Relaxed structures: amorphous As27S31Se28Te14

A learned potential made each cell by melting and quenching, and DFT then relaxed it at 0 K.

A cell of the glass, with its volume free (As26S30Se27Te14), relaxed in r2SCAN+rVV10:
97
Lattice="14.046 0 0 0 14.046 0 0 0 14.046" pbc="T T T"
S 0.125 10.123 0.142
S 2.952 11.909 0.292
S 5.001 2.69 0.373
Te 2.925 7.457 0.387
As 5.172 12.29 0.626
As 8.442 4.485 0.759
S 6.995 7.437 0.781
Se 9.304 10.21 0.79
S 8.546 2.245 1.114
Te 13.714 13.631 1.151
As 7.055 9.616 1.467
As 10.276 8.206 1.609
Se 0.156 3.205 1.699
S 5.084 1.347 1.903
As 11.801 3.043 1.965
Te 10.477 13.633 1.993
Se 3.868 6.001 2.224
Se 11.276 5.389 2.387
S 6.951 4.45 2.453
S 12.241 9.026 2.468
Se 7.986 12.835 2.525
As 2.957 1.508 2.675
As 6.262 6.58 2.731
Te 2.394 9.915 3.433
Se 0.609 4.874 3.586
Se 2.818 13.314 3.591
Se 4.632 8.962 4.078
As 11.345 10.349 4.078
S 11.672 2.819 4.257
Te 12.739 14.04 4.43
S 3.66 2.621 4.535
As 12.478 4.993 4.485
As 7.078 13.664 4.53
Se 13.409 11.55 4.583
S 7.924 1.701 4.84
S 7.931 9.391 4.84
Se 1.02 8.567 5.188
Se 9.289 6.214 5.467
S 11.651 8.658 5.596
Te 2.735 6.793 5.736
Te 5.88 10.503 5.808
As 3.751 13.88 5.765
As 1.88 2.789 5.948
As 7.486 4.847 6.323
S 5.901 6.405 6.397
Se 8.522 12.863 6.368
Te 3.026 11.445 6.591
As 8.417 8.15 6.656
S 1.915 0.656 6.776
As 8.233 1.111 7.032
Te 12.252 0.333 7.218
S 10.454 9.142 7.165
Se 0.843 5.91 7.319
Se 10.462 2.069 7.505
S 3.238 3.834 7.489
Se 5.005 2.511 7.691
S 8.738 4.82 8.259
Te 4.404 7.454 8.37
Se 12.833 4.52 8.639
Se 13.97 11.408 8.885
S 3.786 11.8 8.917
Se 5.446 13.226 8.996
Se 7.744 10.222 9.138
As 11.616 12.179 9.075
S 2.338 8.76 9.261
As 4.023 1.141 9.438
S 13.113 8.189 9.498
As 1.001 7.019 9.614
S 7.673 3.845 9.767
As 0.585 13.509 9.841
Te 11.501 6.41 9.914
S 9.148 13.439 9.969
Te 6.359 8.38 10.211
S 1.929 3.512 10.552
Se 12.309 13.83 10.65
As 13.706 3.39 10.689
S 5.152 2.178 11.121
As 8.499 11.728 11.089
Se 10.794 10.69 11.393
As 8.763 4.894 11.46
S 1.619 13.247 11.845
Te 9.825 8.343 11.86
As 2.893 11.384 12.142
Se 1.117 9.719 12.237
Se 10.393 3.298 12.306
Se 3.453 6.152 12.308
Se 13.695 5.129 12.35
As 1.945 4.272 12.701
As 4.162 1.178 12.895
S 7.077 4.594 12.916
S 5.762 13.616 12.933
As 8.716 1.618 13.007
Te 13.518 1.66 13.409
Se 6.02 10.368 13.5
Se 9.971 13.646 13.524
S 11.187 7.47 13.613
S 12.83 11.618 14.042

A cell of the glass, with its volume free (As28S32Se29Te14), relaxed in r2SCAN+rVV10:
103
Lattice="14.3798 0 0 0 14.3798 0 0 0 14.3798" pbc="T T T"
As 4.315 9.701 0.097
As 3.729 3.052 0.246
S 1.53 3.581 0.332
As 13.561 13.269 0.366
S 7.257 14.289 0.359
Se 8.649 1.588 0.55
S 2.271 7.017 0.737
S 9.325 9.18 0.654
Se 3.529 0.807 1.106
S 11.834 3.028 1.14
As 10.115 7.022 1.07
S 6.3 7.525 1.338
S 7.121 2.979 1.362
Se 12.302 7.902 1.737
As 1.213 0.785 1.871
S 0.818 12.923 1.931
S 4.48 4.487 1.967
S 11.868 11.059 2.003
As 10.61 12.948 2.044
As 13.348 5.767 2.16
S 11.392 4.585 2.421
Se 6.853 13.986 2.516
Te 2.615 5.723 2.74
As 7.582 8.39 3.033
As 6.138 1.881 3.106
S 9.068 6.693 3.07
Se 4.623 11.186 3.232
As 3.361 9.125 3.52
Se 12.172 14.099 3.568
S 1.222 9.926 3.705
As 10.648 10.035 3.663
Se 9.244 12.021 3.791
S 13.986 6.033 4.313
Se 10.616 1.163 4.432
Se 2.546 14.043 4.823
Se 7.783 2.188 4.865
Se 6.353 7.551 4.942
Se 11.954 6.375 5.219
Se 12.516 10.195 5.213
As 3.914 12.115 5.348
As 0.492 12.816 5.314
Se 0.089 2.681 5.453
Se 6.053 13.185 5.552
S 3.335 8.73 5.758
As 1.124 9.365 5.916
Se 6.756 9.92 5.922
S 2.786 4.883 6.212
Se 8.987 5.22 6.273
Te 13.664 0.491 6.621
Te 6.404 3.458 6.623
Se 8.861 10.23 6.586
Te 9.637 14.163 6.555
Se 4.382 1.869 6.683
Te 12.148 8.291 6.853
S 1.135 11.455 7.011
Te 10.992 3.939 7.163
Se 11.385 12.651 7.226
As 1.261 3.636 7.31
As 5.758 0.123 7.571
S 0.025 5.554 7.882
Te 8.201 6.827 8.199
Te 3.762 5.54 8.319
Te 5.368 9.477 8.263
S 4.083 13.327 8.537
Te 9.869 1.903 8.585
Se 1.907 8.607 8.989
As 1.407 6.248 9.499
Se 10.372 7.014 9.492
Se 6.845 10.969 9.645
S 13.318 2.657 9.655
As 12.993 0.353 9.84
As 2.058 1.403 9.888
Se 12.893 10.139 9.892
Te 7.296 4.371 10.265
As 4.983 12.365 10.399
S 0.675 14.062 10.426
As 5.298 1.48 10.592
As 0.845 10.136 10.551
S 5.925 6.371 10.765
Se 0.655 3.086 10.943
S 9.798 9.972 11.314
S 6.368 13.95 11.267
Te 9.668 14.092 11.43
S 3.363 1.137 11.726
As 9.81 6.509 11.801
S 6.453 2.817 11.996
Se 12.066 0.267 12.1
Se 10.199 4.097 12.069
S 3.173 5.165 12.133
As 11.918 9.662 12.061
Se 12.066 7.198 12.237
Se 4.356 8.5 12.351
S 0.697 8.848 12.433
As 5.051 6.254 12.85
Te 9.347 11.8 12.852
S 14.313 12.008 12.982
Te 12.4 3.872 13.334
As 1.426 5.529 13.549
S 3.116 11.344 13.482
As 7.333 8.661 14.012
As 1.096 10.439 14.06
S 0.07 0.89 14.261
S 6.349 10.716 14.297

A cell of the glass, with its volume free (As26S30Se27Te14), relaxed in r2SCAN+rVV10:
97
Lattice="14.0623 0 0 0 14.0623 0 0 0 14.0623" pbc="T T T"
S 10.749 6.159 0.182
S 12.699 8.79 0.285
As 9.977 13.401 0.448
As 12.971 6.531 0.603
S 10.298 11.163 0.642
Te 7.678 1.731 0.671
S 10.528 4.235 0.818
As 3.492 6.535 0.914
S 6.168 8.334 0.881
Se 2.075 9.73 0.901
Te 5.98 10.838 0.877
S 2.206 0.026 1.001
Se 5.255 4.856 1.022
As 1.957 2.279 1.521
S 13.769 2.433 1.486
S 7.971 7.719 1.457
Se 4.355 13.883 1.538
S 8.069 13.599 1.645
S 13.325 12.489 1.787
As 11.671 11.023 2.426
Se 2.089 5.777 2.758
Se 4.606 11.923 2.814
S 12.897 6.408 2.87
As 10.112 4.483 3.106
S 7.845 4.634 3.088
S 11.245 7.575 3.357
Se 9.992 2.098 3.455
As 7.751 6.818 3.649
Te 13.671 13.71 3.813
Se 2.143 2.302 3.94
As 3.619 4.274 3.902
Se 5.421 7.112 3.915
S 8.576 11.763 3.943
Se 6.498 1.105 4.121
Se 10.675 12.525 4.114
Se 8.673 9.593 4.165
Se 0.818 9.003 4.586
Se 1.434 12.351 4.972
As 8.305 2.291 5.222
Se 11.437 7.574 5.553
S 0.553 7.212 5.841
Te 4.599 1.377 5.909
Te 12.967 3.869 6.085
As 0.024 10.722 6.109
Se 2.951 4.759 6.24
Se 9.381 0.487 6.441
Te 10.607 5.267 6.396
S 2.538 6.907 6.429
As 5.623 7.012 6.406
As 8.668 9.004 6.583
S 7.324 5.827 6.814
Se 6.296 9.46 6.846
S 9.557 11.009 7.043
As 7.338 13.353 7.008
As 3.281 10.375 7.391
Se 12.691 0.438 7.726
S 6.201 1.132 7.758
S 2.312 1.533 7.926
S 1.126 10.223 8.047
As 1.765 13.489 8.297
Se 4.029 12.37 8.427
As 13.015 2.705 8.541
S 12.065 8.568 8.49
S 10.803 3.101 8.986
Te 13.745 6.56 9.065
Te 4.534 8.575 9.172
As 9.344 11.013 9.292
Se 7.798 12.892 9.353
As 11.034 0.024 9.502
Te 5.291 4.093 9.472
Te 9.085 7.028 9.723
S 11.39 11.883 9.75
Te 3.796 2.014 10.277
Se 1.046 4.634 10.324
As 11.232 8.498 10.532
S 1.49 13.6 10.598
Se 2.476 8.285 10.821
Se 6.19 9.813 10.77
Se 8.332 3.357 10.867
As 10.714 4.067 11.039
As 1.889 11.421 11.011
Se 12.65 0.721 11.161
As 2.863 5.873 11.338
S 12.752 6.971 11.257
Te 7.315 7.697 11.693
S 14.061 11.065 12.286
Te 7.01 0.434 12.41
S 9.163 13.248 12.361
S 3.518 11.946 12.523
As 11.359 2.115 12.592
As 5.262 4.473 12.648
Se 4.594 2.182 12.873
Se 7.698 4.38 12.901
As 0.544 9.031 13.131
Te 13.646 3.265 13.226
S 2.02 5.662 13.441
As 3.875 9.891 13.362

A cell of the glass, with its volume free (As28S32Se29Te14), relaxed in r2SCAN+rVV10:
103
Lattice="14.4237 0 0 0 14.4237 0 0 0 14.4237" pbc="T T T"
S 4.245 2.064 0.025
S 11.589 7.711 0.126
As 2.545 8.584 0.264
Te 12.944 3.03 0.496
Se 6.14 13.61 0.545
S 5.597 8.103 0.871
S 2.434 13.984 1.035
Te 13.484 13.481 1.134
S 7.88 5.795 1.546
As 4.424 0.484 1.644
Se 11.311 10.829 1.633
Se 0.297 11.376 1.739
Te 10.186 8.667 1.846
S 1.666 3.435 1.998
Te 7.835 3.357 1.994
As 2.635 11.962 1.984
As 5.785 6.314 2.246
S 7.321 10.625 2.18
As 1.758 5.737 2.453
As 5.33 9.503 2.641
Se 2.236 8.599 2.653
Se 6.86 12.706 2.675
As 13.498 8.036 3.018
Te 9.908 13.948 3.145
S 14.033 5.831 3.22
Se 0.344 2.478 3.479
S 11.344 7.571 3.71
Se 9.656 3.538 3.766
S 6.064 7.757 3.994
Se 11.908 0.803 4.141
As 4.079 3.667 4.222
As 1.928 0.883 4.365
Se 2.868 5.679 4.602
S 6.813 1.228 4.659
As 13.409 13.376 4.704
S 13.719 9.001 5.104
S 9.317 12.686 5.112
As 11.057 11.165 5.246
As 8.96 1.655 5.288
Se 1.477 9.329 5.296
Te 8.406 9.066 5.509
S 5.674 4.402 5.66
S 3.11 2.231 5.751
Se 4.353 13.222 6.044
Se 0.395 0.27 6.13
As 5.906 11.403 6.133
Se 8.839 6.672 6.3
S 11.815 4.265 6.379
S 12.484 12.415 6.526
As 6.139 2.363 6.562
Te 4.535 9.18 6.609
As 14.079 4.149 6.948
S 10.028 10.156 6.982
S 8.255 2.832 7.16
Se 0.046 6.541 7.395
S 11.368 1.162 7.616
Te 2.111 9.639 7.943
S 6.953 11.854 8.088
As 3.374 12.713 8.158
As 11.221 3.332 8.348
Se 2.457 4.305 8.405
As 9.06 7.389 8.593
S 2.804 0.393 8.716
S 11.239 6.852 8.903
Se 12.999 10.032 9.004
Se 13.524 3.443 9.199
S 7.832 5.599 9.344
As 1.047 5.966 9.48
Se 11.593 0.235 9.592
As 5.469 12.649 9.583
Se 2.59 7.844 9.765
S 9.822 13.334 9.814
As 6.412 9.049 10.188
Se 0.993 12.119 10.282
Se 3.137 3.168 10.419
As 11.641 8.52 10.423
As 1.608 0.018 10.627
As 12.987 11.849 10.646
Se 4.731 10.681 10.81
S 8.343 9.932 10.983
As 8.785 4.683 11.183
As 5.089 5.816 11.33
S 13.327 7.342 11.361
Te 8.474 14.036 11.703
S 5.862 7.857 12.044
S 3.25 13.642 12.023
As 0.155 9.138 12.106
Te 1.334 3.256 12.171
Se 6.669 4.191 12.241
Se 9.453 6.69 12.328
Te 4.918 0.915 12.43
S 12.884 10.591 12.521
Se 13.542 14.049 13.019
Se 12.676 4.771 13.097
Se 1.943 5.629 13.057
S 4.099 5.376 13.352
Te 7.933 10.204 13.378
Te 11.473 1.067 13.696
Te 9.588 12.41 13.662
As 10.682 5.668 14.133
Se 8.757 2.437 14.347
S 0.298 8.531 14.259
Se 3.485 10.797 14.414

A cell of the glass, with its volume free (As26S30Se27Te14), relaxed in r2SCAN+rVV10:
97
Lattice="14.2116 0 0 0 14.2116 0 0 0 14.2116" pbc="T T T"
As 1.932 0.712 0.484
As 6.34 0.114 0.614
Se 2.885 4.787 0.658
S 4.124 10.487 0.682
Se 8.704 0.507 0.776
S 9.739 10 1.061
S 4.974 5.256 1.242
As 11.926 9.349 1.228
Se 6.84 8.256 1.395
As 2.242 11.542 1.495
S 7.967 4.416 1.747
S 0.116 1.254 1.784
As 5.986 3.284 1.764
S 1.717 7.802 1.821
Se 12.937 11.442 1.92
S 3.111 13.594 1.938
S 13.976 5.163 2.506
Te 8.937 12.834 2.501
S 10.028 6.975 2.639
As 1.95 5.744 2.711
As 8.715 8.842 2.759
As 5.249 8.25 3.201
Te 9.292 3.211 3.353
Se 11.716 8.187 3.398
Se 1.296 1.993 3.528
As 0.635 8.98 3.474
Se 2.249 10.761 3.781
S 12.107 0.599 3.866
As 13.783 3.602 4.13
Se 5.888 10.441 4.086
S 12.671 11.384 4.145
Se 7.777 0.058 4.305
As 13.874 13.332 4.281
S 6.351 7.004 4.776
Se 4.592 3.572 4.975
Se 9.464 11.221 5.245
S 8.416 3.94 5.45
S 10.965 0.529 5.559
Se 1.358 8.084 5.603
Te 4.373 5.993 5.695
S 0.852 4.503 5.781
As 13.822 6.422 5.947
As 7.553 12.497 5.968
As 9.636 5.755 6.08
As 4.93 9.792 6.21
As 8.65 9.084 6.293
S 13.883 13.442 6.55
Se 2.774 1.131 6.776
As 12.745 1.215 6.782
S 4.029 11.785 6.771
S 6.374 1.345 6.929
S 11.419 4.51 6.914
As 4.562 2.676 7.22
Te 11.58 11.136 7.488
Se 6.889 10.001 7.689
S 10.333 8.994 7.779
Se 8.163 6.251 7.883
Se 8.618 13.447 7.916
S 14.009 6.593 8.178
As 11.948 5.731 8.728
As 6.432 14.113 8.665
As 1.623 1.507 8.842
S 12.08 0.626 8.885
Se 2.652 9.223 8.895
As 3.941 11.252 9.016
Te 7.713 3.42 9.409
Se 2.073 3.83 9.39
Se 13.134 10.429 9.397
S 11.002 2.242 9.518
Te 4.352 7.428 9.562
Se 1.999 12.435 9.759
Se 12.344 3.816 10.283
Se 7.984 8.38 10.411
Te 3.204 0.386 10.628
Se 7.302 1.188 10.56
Te 9.367 6.262 10.748
S 10.246 12.231 10.827
Te 5.964 4.92 11.04
As 11.387 10.269 11.07
Te 3.633 3.479 11.389
Se 12.972 7.277 11.431
As 0.97 6.279 11.557
Te 13.87 0.406 11.938
Te 4.216 7.634 12.354
S 7.965 9.115 12.415
S 1.884 8.104 12.58
Te 4.318 11.7 12.83
S 12.465 11.165 12.903
As 10.672 12.578 13.044
Se 6.608 12.761 13.008
Se 11.679 0.589 13.178
S 0.239 4.825 13.166
Te 9.515 7.088 13.391
S 10.954 4.945 13.55
S 0.844 13.301 13.567
Se 5.906 2.26 13.748
As 12.731 6.257 13.696

A cell of the glass, with its volume free (As28S32Se29Te14), relaxed in r2SCAN+rVV10:
103
Lattice="14.5035 0 0 0 14.5035 0 0 0 14.5035" pbc="T T T"
Te 9.196 8.178 0.129
S 3.05 9.028 0.135
S 11.928 6.856 0.184
As 13.963 7.855 0.173
Te 7.468 11.878 0.504
S 1.207 3.802 0.667
Te 12.328 4.559 0.76
Se 4.401 5.567 0.796
S 11.671 12.466 1.413
Se 8.062 14.27 1.393
As 5.765 0.531 1.535
As 3.315 3.459 1.504
S 4.24 11.984 1.6
S 11.817 1.751 1.8
Se 9.054 4.944 2.145
Se 0.347 11.161 2.123
Se 2.231 0.289 2.236
Te 9.499 2.455 2.407
As 3.35 8.837 2.357
S 6.292 2.547 2.538
S 4.608 6.938 2.487
S 12.513 8.946 2.86
As 13.293 12.963 2.91
Se 1.373 7.765 3.323
Se 7.052 9.365 3.408
As 2.96 12.723 3.357
As 9.136 10.671 3.627
Te 13.564 5.441 3.723
Se 2.852 3.866 3.845
As 14.4 9.632 3.907
Te 1.26 1.803 4.04
S 7.693 7.415 4.173
Se 11.914 7.413 4.29
S 8.257 12.551 4.511
S 4.813 13.381 4.474
S 12.234 11.991 4.647
As 5.737 2.178 4.724
S 6.299 4.344 5.149
Se 9.765 4.544 5.409
S 12.609 0.727 5.559
Se 12.125 4.375 5.622
Se 10.019 9.562 5.611
S 3.088 10.506 5.735
S 0.787 13.069 5.693
Te 7.939 1.411 6.007
As 8.167 8.072 6.264
As 13.113 13.204 6.395
As 4.355 12.303 6.462
S 4.675 6.564 6.598
As 1.065 11.001 6.646
As 8.079 12.023 6.711
S 0.397 3.126 6.805
Se 6.09 10.649 6.78
As 4.993 4.37 7.021
Se 1.261 6.76 7.041
Se 9.255 6.093 7.099
As 12.989 2.026 7.438
Se 6.884 14.06 7.364
Te 12.389 8.757 7.688
As 1.764 1.533 7.752
As 3.291 7.58 8.123
S 1.751 11.97 8.568
Se 14.314 0.534 8.834
S 6.517 4.616 8.774
Te 14.045 6.816 8.9
Se 10.901 14.014 8.97
S 2.48 3.13 9.174
Se 9.19 2.477 9.469
Te 11.121 10.075 9.728
As 6.775 2.646 9.837
As 6.3 7.705 9.793
Se 2.186 10.197 9.803
S 3.238 6.219 9.924
S 3.726 14.412 10.087
S 6.729 9.873 10.211
Te 12.486 12.407 10.221
As 9.736 0.578 10.834
As 3.611 2.038 10.84
S 8.09 7.042 11.047
S 7.741 13.905 10.96
Se 4.385 7.51 11.303
S 8.633 12.144 11.409
As 13.536 8.535 11.523
Se 0.564 10.403 11.546
As 2.476 13.157 11.59
S 6.789 3.772 11.833
As 8.24 9.195 11.784
As 1.397 1.875 11.985
Se 0.336 6.852 12.646
Se 4.222 11.792 12.628
S 12.571 1.813 12.765
Te 10.922 3.736 12.94
Se 2.085 3.91 13.162
Se 2.166 0.142 13.45
Te 7.727 2.233 13.444
Se 9.489 12.049 13.478
Se 12.916 9.772 13.577
Se 6.888 9.035 13.825
S 5.481 1.285 13.947
Te 8.478 5.506 14.165
As 11.292 0.755 14.264
S 12.672 13.417 14.393
As 2.766 11.318 14.495
